Relaxed surfaces of Gd2CrNiSi4 (Pmmn)

Miller indices refer to the conventional cell with roughly a = 4.1 Å, b = 4.0 Å, c = 16.9 Å. A slab's termination, or an adsorbate's site, needn't be the most stable one. Unless it was free, the lattice is the bulk crystal's, which may come from another functional.

A (001) slab (8 Cr, 16 Gd, 8 Ni and 32 Si atoms, net moment 0.4 μB), relaxed in r2SCAN with the first 46 atoms held:
64
Lattice="4.0078 0 0 0 8.0993 0 0 0 48.0108" pbc="T T F"
Si 1.002 1.012 12.316
Si 3.006 3.037 12.331
Si 1.002 5.062 12.316
Si 3.006 7.087 12.331
Ni 3.006 1.012 13.458
Ni 3.006 5.062 13.458
Gd 1.002 3.037 14.655
Gd 1.002 7.087 14.655
Si 3.006 1.012 15.712
Si 3.006 5.062 15.712
Si 1.002 1.012 16.958
Si 1.002 5.062 16.958
Gd 3.006 3.037 18.106
Gd 3.006 7.087 18.106
Si 1.002 1.012 19.32
Si 1.002 5.062 19.32
Cr 3.006 1.012 20.773
Cr 1.002 3.037 20.764
Cr 3.006 5.062 20.773
Cr 1.002 7.087 20.764
Si 3.006 3.037 22.217
Si 3.006 7.087 22.217
Gd 1.002 1.012 23.431
Gd 1.002 5.062 23.431
Si 3.006 3.037 24.579
Si 3.006 7.087 24.579
Si 1.002 3.037 25.825
Si 1.002 7.087 25.825
Gd 3.006 1.012 26.882
Gd 3.006 5.062 26.882
Ni 1.002 3.037 28.079
Ni 1.002 7.087 28.079
Si 1.002 1.012 29.206
Si 3.006 3.037 29.221
Si 1.002 5.062 29.206
Si 3.006 7.087 29.221
Ni 3.006 1.012 30.348
Ni 3.006 5.062 30.348
Gd 1.002 3.037 31.545
Gd 1.002 7.087 31.545
Si 3.006 1.012 32.602
Si 3.006 5.062 32.602
Si 1.002 1.012 33.847
Si 1.002 5.062 33.847
Gd 3.006 3.037 34.995
Gd 3.006 7.087 34.995
Si 3.006 3.819 7.589
Si 3.006 6.306 7.589
Si 1.002 3.105 8.782
Si 1.002 7.02 8.782
Gd 3.006 1.012 9.851
Gd 3.006 5.062 10.228
Ni 1.002 3.024 11.146
Ni 1.002 7.1 11.146
Si 1.002 1.012 36.211
Si 1.002 5.062 36.21
Cr 3.006 1.012 37.685
Cr 1.002 3.037 37.656
Cr 3.006 5.062 37.685
Cr 1.002 7.087 37.656
Si 3.006 3.037 39.231
Si 3.006 7.087 39.231
Gd 1.002 1.012 40.015
Gd 1.002 5.062 40.016

A (001) slab (8 Cr, 16 Gd, 8 Ni and 32 Si atoms), relaxed in r2SCAN with the first 48 atoms held:
64
Lattice="5.6976 0 0 0.0591 5.6972 0 0 0 49.159" pbc="T T F"
Si 1.424 0 12.316
Si 4.273 0 12.331
Si 1.454 2.849 12.331
Si 4.303 2.849 12.316
Ni 0.015 1.424 13.458
Ni 2.893 4.273 13.458
Gd 2.864 1.424 14.655
Gd 0.044 4.273 14.655
Si 0.015 1.424 15.712
Si 2.893 4.273 15.712
Si 1.424 0 16.958
Si 4.303 2.849 16.958
Gd 4.273 0 18.106
Gd 1.454 2.849 18.106
Si 1.424 0 19.32
Si 4.303 2.849 19.32
Cr 0.015 1.424 20.773
Cr 2.864 1.424 20.764
Cr 0.044 4.273 20.764
Cr 2.893 4.273 20.773
Si 4.273 0 22.217
Si 1.454 2.849 22.217
Gd 1.424 0 23.431
Gd 4.303 2.849 23.431
Si 4.273 0 24.579
Si 1.454 2.849 24.579
Si 2.864 1.424 25.825
Si 0.044 4.273 25.825
Gd 0.015 1.424 26.882
Gd 2.893 4.273 26.882
Ni 2.864 1.424 28.079
Ni 0.044 4.273 28.079
Si 1.424 0 29.206
Si 4.273 0 29.221
Si 1.454 2.849 29.221
Si 4.303 2.849 29.206
Ni 0.015 1.424 30.348
Ni 2.893 4.273 30.348
Gd 2.864 1.424 31.545
Gd 0.044 4.273 31.545
Si 0.015 1.424 32.602
Si 2.893 4.273 32.602
Si 1.424 0 33.847
Si 4.303 2.849 33.847
Gd 4.273 0 34.995
Gd 1.454 2.849 34.995
Si 1.424 0 36.21
Si 4.303 2.849 36.21
Si 4.273 0 7.653
Si 2.952 1.335 8.937
Si 5.654 4.362 8.937
Gd 0.063 1.472 9.964
Gd 2.845 4.225 9.964
Ni 2.875 1.412 11.208
Ni 5.73 4.285 11.208
Cr 2.884 1.404 37.665
Cr 5.682 1.394 37.686
Cr 2.924 4.303 37.686
Cr 5.721 4.294 37.665
Si 1.454 2.849 39.115
Si 4.273 0 39.278
Gd 1.424 0 40.329
Gd 4.303 2.849 40.329
Si 1.454 2.849 41.431

A (112) slab (16 Cr, 32 Gd, 16 Ni and 64 Si atoms, net moment 0.3 μB), relaxed in r2SCAN with the first 48 atoms held:
128
Lattice="5.6976 0 0 -0.1182 35.649 0 0 0 26.1797" pbc="T T F"
Gd 4.303 9.3 11.136
Gd 4.244 27.125 11.136
Si 2.864 14.176 11.277
Si 2.804 32 11.277
Si 1.454 10.302 11.474
Si 1.395 28.126 11.474
Si 0.044 6.629 11.738
Si 2.893 6.643 11.743
Si -0.015 24.453 11.738
Si 2.834 24.468 11.743
Si 1.484 2.97 12.007
Si 1.424 20.795 12.007
Si 0.015 16.921 12.203
Si -0.044 34.745 12.203
Gd 4.332 3.972 12.345
Gd 4.273 21.796 12.345
Gd 2.923 0.247 12.591
Gd 2.864 18.071 12.591
Ni 1.484 5.106 12.727
Ni 1.424 22.93 12.727
Si 0.074 1.335 12.958
Si 0.015 19.159 12.958
Cr 1.454 15.097 13.091
Cr 4.303 15.089 13.088
Cr 1.395 32.922 13.091
Cr 4.244 32.913 13.088
Si 0.044 11.027 13.221
Si -0.015 28.851 13.221
Ni 4.332 7.256 13.452
Ni 4.273 25.08 13.452
Gd 2.893 12.115 13.588
Gd 2.834 29.939 13.588
Gd 1.484 8.39 13.835
Gd 1.424 26.214 13.835
Si 0.044 13.265 13.976
Si -0.015 31.09 13.976
Si 4.332 9.391 14.173
Si 4.273 27.216 14.173
Si 0.074 5.733 14.442
Si 2.923 5.718 14.437
Si 2.864 23.543 14.437
Si 0.015 23.557 14.442
Si 4.362 2.06 14.706
Si 4.303 19.884 14.706
Si 2.893 16.01 14.902
Si 2.834 33.835 14.902
Gd 1.513 3.061 15.044
Gd 1.454 20.886 15.044
Si 0.101 12.629 7.775
Cr 1.399 16.789 7.887
Cr 4.254 16.775 7.859
Si 0.061 30.617 7.874
Gd 2.843 13.763 8.235
Gd 2.793 31.757 8.33
Ni 4.229 26.77 8.439
Ni 4.289 8.867 8.452
Gd 1.408 10.135 8.529
Si -0.006 14.83 8.477
Gd 1.341 28.041 8.508
Si 4.223 11.105 8.624
Si 4.159 29.018 8.589
Si -0.069 32.795 8.639
Si 0.221 7.452 9.108
Si 2.674 7.463 9.115
Si 0.16 25.34 9.065
Si 2.61 25.349 9.071
Si 4.402 3.808 9.328
Si 4.342 21.72 9.306
Si 2.855 17.946 9.541
Si 2.793 35.633 9.543
Gd 1.439 4.816 9.7
Gd 1.38 22.715 9.695
Gd 0.023 1.122 9.944
Ni 4.29 6.01 9.94
Ni 4.23 23.907 9.921
Gd -0.037 19.066 9.959
Si 2.867 2.238 10.127
Si 2.806 20.183 10.127
Cr 1.406 15.997 10.311
Cr 4.309 15.995 10.302
Cr 1.366 33.827 10.361
Cr 4.231 33.827 10.361
Si 2.896 11.903 10.524
Si 2.836 29.742 10.517
Ni 1.446 8.19 10.923
Gd 0.019 12.99 10.888
Ni 1.386 26.016 10.907
Gd -0.043 30.81 10.93
Gd 0.043 17.2 15.25
Ni 4.37 4.172 15.256
Ni 4.312 21.994 15.272
Gd -0.019 35.02 15.292
Si 2.92 0.459 15.656
Si 2.862 18.269 15.662
Cr 1.466 14.184 15.819
Cr 4.332 14.184 15.818
Cr 1.389 32.015 15.878
Cr 4.292 32.013 15.868
Si 2.948 10.123 16.053
Si 2.892 27.828 16.053
Ni 1.526 6.351 16.24
Gd 0.095 11.24 16.236
Gd 0.037 28.945 16.22
Ni 1.467 24.103 16.258
Gd 4.377 7.545 16.48
Gd 4.318 25.295 16.484
Si 2.905 12.378 16.637
Si 2.843 30.064 16.638
Si 1.414 8.553 16.852
Si 1.355 26.291 16.874
Si 3.142 4.899 17.065
Si 5.595 4.909 17.072
Si 3.088 22.662 17.108
Si 5.537 22.67 17.114
Si 0.069 15.215 17.541
Si 1.593 1.256 17.556
Si 1.538 18.992 17.591
Gd 4.408 2.226 17.651
Ni 1.527 3.494 17.727
Gd 4.356 19.969 17.672
Ni 1.469 21.24 17.741
Si 0.006 33.18 17.703
Gd 2.905 16.254 17.85
Gd 2.855 34.248 17.944
Si 5.637 17.393 18.306
Cr 1.444 31.235 18.321
Cr 4.299 31.221 18.293
Si -0.101 35.381 18.404

A (111) slab (16 Cr, 32 Gd, 16 Ni and 64 Si atoms, net moment 0.1 μB), relaxed in r2SCAN with the first 56 atoms held:
128
Lattice="5.6976 0 0 -0.0591 34.2561 0 0 0 26.6183" pbc="T T F"
Si 1.424 4.986 11.341
Si -0.015 13.133 11.271
Si 4.244 22.114 11.341
Si 2.804 30.261 11.271
Gd 4.273 6.028 11.517
Gd 2.834 14.266 11.462
Gd 1.395 23.156 11.517
Gd -0.044 31.394 11.462
Ni 1.424 7.208 11.716
Si -0.015 15.463 11.664
Ni 4.244 24.337 11.716
Si 2.804 32.591 11.664
Si 0.015 1.191 12.146
Ni 4.273 9.446 12.093
Si 2.834 18.319 12.146
Ni 1.395 26.574 12.093
Gd 2.864 2.389 12.348
Gd 1.424 10.626 12.292
Gd -0.015 19.517 12.348
Gd 4.244 27.754 12.292
Si 0.015 3.521 12.538
Si 4.273 11.668 12.468
Si 2.834 20.649 12.538
Si 1.395 28.796 12.468
Si 0.015 8.098 13.31
Si 2.864 8.083 13.308
Cr 1.424 16.65 13.308
Cr 4.273 16.659 13.31
Si -0.015 25.211 13.308
Si 2.834 25.226 13.31
Cr 1.395 33.787 13.31
Cr 4.244 33.778 13.308
Si 2.864 12.66 14.08
Si -0.015 29.788 14.08
Si 4.303 4.512 14.15
Si 1.424 21.64 14.15
Gd 1.454 5.554 14.326
Gd 0.015 13.792 14.271
Gd 4.273 22.682 14.326
Gd 2.834 30.92 14.271
Ni 4.303 6.735 14.525
Si 2.864 14.989 14.473
Ni 1.424 23.863 14.525
Si -0.015 32.117 14.473
Ni 1.454 8.972 14.902
Ni 4.273 26.1 14.902
Si 2.893 0.718 14.955
Si 0.015 17.846 14.955
Gd 4.303 10.152 15.101
Gd 1.424 27.28 15.101
Gd 0.044 1.915 15.156
Gd 2.864 19.043 15.156
Si 2.893 3.047 15.347
Si 1.454 11.195 15.277
Si 0.015 20.175 15.347
Si 4.273 28.323 15.277
Cr 1.4 0.393 7.886
Cr 4.251 0.381 7.864
Si 0.11 8.971 7.896
Si 2.674 8.966 7.889
Si 2.916 13.643 8.45
Si 0.029 30.549 8.428
Si 1.452 22.569 8.514
Si 4.359 5.395 8.551
Gd 1.38 6.466 8.74
Gd 2.777 31.735 8.715
Gd -0.02 14.82 8.784
Gd 4.21 23.698 8.802
Si 5.627 32.829 8.796
Ni 4.237 7.625 8.869
Si 2.813 15.896 8.929
Ni 1.345 24.735 9.008
Si 2.847 1.768 9.366
Ni 1.389 10.061 9.398
Gd 4.227 11.091 9.408
Si 5.663 18.817 9.374
Ni 4.212 26.977 9.421
Gd 1.331 28.165 9.537
Si 4.158 29.212 9.539
Gd 5.662 2.929 9.599
Si 2.801 4.057 9.608
Si 1.38 12.264 9.588
Gd 2.78 19.981 9.585
Si 5.619 21.138 9.583
Cr 1.345 34.242 10.43
Cr 4.245 34.238 10.422
Si 2.838 8.581 10.469
Si 5.671 8.568 10.475
Cr 1.399 17.147 10.471
Cr 4.261 17.154 10.473
Si -0.021 25.686 10.513
Si 2.759 25.671 10.496
Si 0.049 7.593 16.102
Si 2.912 7.602 16.11
Si 0.031 24.773 16.142
Si 2.85 24.758 16.148
Cr 1.409 33.316 16.139
Cr 4.278 33.315 16.135
Cr 1.45 16.159 16.194
Cr 4.288 16.167 16.2
Gd 2.921 13.188 17.044
Si 4.301 21.108 16.965
Si 2.895 29.373 16.999
Gd 0.034 30.506 17.025
Gd 4.377 5.092 17.106
Si 0.083 12.037 17.064
Si 1.552 4.024 17.152
Ni 1.491 6.272 17.209
Gd 1.46 22.281 17.19
Ni 4.307 23.293 17.212
Si 2.855 31.682 17.232
Si 0.033 14.339 17.272
Ni 4.341 8.467 17.607
Si 0.067 0.313 17.702
Ni 1.459 25.755 17.748
Gd 2.912 1.39 17.839
Gd 1.491 9.535 17.834
Si 2.885 17.574 17.8
Gd 0.034 18.667 17.896
Gd 4.314 26.927 17.879
Si 1.332 28.002 18.034
Si 5.646 2.586 18.129
Si 4.244 10.625 18.128
Si 2.814 19.836 18.237
Cr 1.483 15.747 18.724
Cr 4.329 15.766 18.74
Si 3.032 24.41 18.713
Si 5.57 24.411 18.707

A (110) slab (16 Cr, 32 Gd, 16 Ni and 64 Si atoms), relaxed in r2SCAN with the first 64 atoms held:
128
Lattice="5.6976 0 0 0 33.779 0 0 0 25.3502" pbc="T T F"
Si 0.015 1.448 10.539
Gd 2.864 2.663 10.539
Si 0.015 3.811 10.539
Si 2.864 8.437 10.539
Si 0.015 8.452 10.539
Si 2.864 13.079 10.539
Gd 0.015 14.227 10.539
Si 2.864 15.441 10.539
Si 0.015 18.338 10.539
Gd 2.864 19.552 10.539
Si 0.015 20.7 10.539
Si 0.015 25.342 10.539
Si 2.864 25.327 10.539
Si 2.864 29.968 10.539
Gd 0.015 31.116 10.539
Si 2.864 32.331 10.539
Cr 1.454 0.005 11.963
Si 4.303 5.056 11.963
Gd 1.454 6.113 11.963
Ni 4.303 7.31 11.963
Ni 1.454 9.579 11.963
Gd 4.303 10.776 11.963
Si 1.454 11.833 11.963
Cr 1.454 16.894 11.963
Cr 4.303 16.885 11.963
Si 4.303 21.946 11.963
Gd 1.454 23.003 11.963
Ni 4.303 24.2 11.963
Ni 1.454 26.469 11.963
Gd 4.303 27.666 11.963
Si 1.454 28.723 11.963
Cr 4.303 33.774 11.963
Si 2.893 1.448 13.387
Gd 0.044 2.663 13.387
Si 2.893 3.811 13.387
Si 0.044 8.437 13.387
Si 2.893 8.452 13.387
Si 0.044 13.079 13.387
Gd 2.893 14.227 13.387
Si 0.044 15.441 13.387
Si 2.893 18.338 13.387
Gd 0.044 19.552 13.387
Si 2.893 20.7 13.387
Si 0.044 25.327 13.387
Si 2.893 25.342 13.387
Si 0.044 29.968 13.387
Gd 2.893 31.116 13.387
Si 0.044 32.331 13.387
Cr 4.332 0.005 14.812
Si 1.484 5.056 14.812
Gd 4.332 6.113 14.812
Ni 1.484 7.31 14.812
Ni 4.332 9.579 14.812
Gd 1.484 10.776 14.812
Si 4.332 11.833 14.812
Cr 1.484 16.885 14.812
Cr 4.332 16.894 14.812
Si 1.484 21.946 14.812
Gd 4.332 23.003 14.812
Ni 1.484 24.2 14.812
Ni 4.332 26.469 14.812
Gd 1.484 27.666 14.812
Si 4.332 28.723 14.812
Cr 1.484 33.774 14.812
Si 2.945 3.779 7.674
Si 0.096 13.111 7.674
Si 2.945 20.668 7.674
Si 0.096 30 7.674
Si 2.839 1.478 7.77
Gd 0.006 2.56 7.806
Gd 2.854 14.329 7.806
Si 5.688 15.411 7.77
Si 2.839 18.368 7.77
Gd 0.006 19.45 7.806
Gd 2.854 31.219 7.806
Si 5.688 32.301 7.77
Si 2.841 8.449 7.923
Si 5.69 8.44 7.923
Si 2.841 25.339 7.923
Si 5.69 25.33 7.923
Si 1.406 4.968 9.012
Si 4.255 11.922 9.012
Si 1.406 21.857 9.012
Si 4.255 28.811 9.012
Cr 1.434 0.004 9.096
Gd 4.25 6.085 9.095
Gd 1.401 10.805 9.095
Cr 1.434 16.894 9.096
Cr 4.283 16.885 9.096
Gd 4.25 22.974 9.095
Gd 1.401 27.694 9.095
Cr 4.283 33.775 9.096
Ni 1.415 7.194 9.163
Ni 4.264 9.695 9.163
Ni 1.415 24.084 9.163
Ni 4.264 26.585 9.163
Si 0.071 1.608 16.215
Gd 2.96 2.795 16.212
Si 0.087 8.449 16.208
Si 2.936 8.44 16.208
Gd 0.111 14.095 16.212
Si 2.92 15.282 16.215
Si 0.071 18.497 16.215
Gd 2.96 19.684 16.212
Si 0.087 25.339 16.208
Si 2.936 25.33 16.208
Gd 0.111 30.984 16.212
Si 2.92 32.171 16.215
Si 0.118 3.918 16.435
Si 2.967 12.971 16.435
Si 0.118 20.808 16.435
Si 2.967 29.861 16.435
Cr 1.531 0.02 17.439
Cr 1.531 16.91 17.439
Cr 4.38 16.869 17.439
Cr 4.38 33.759 17.439
Gd 1.529 6.244 17.612
Ni 4.372 7.378 17.566
Ni 1.524 9.511 17.566
Gd 4.378 10.646 17.612
Gd 1.529 23.133 17.612
Ni 4.372 24.268 17.566
Ni 1.524 26.401 17.566
Gd 4.378 27.535 17.612
Si 4.28 5.145 17.709
Si 1.431 11.744 17.709
Si 4.28 22.035 17.709
Si 1.431 28.634 17.709
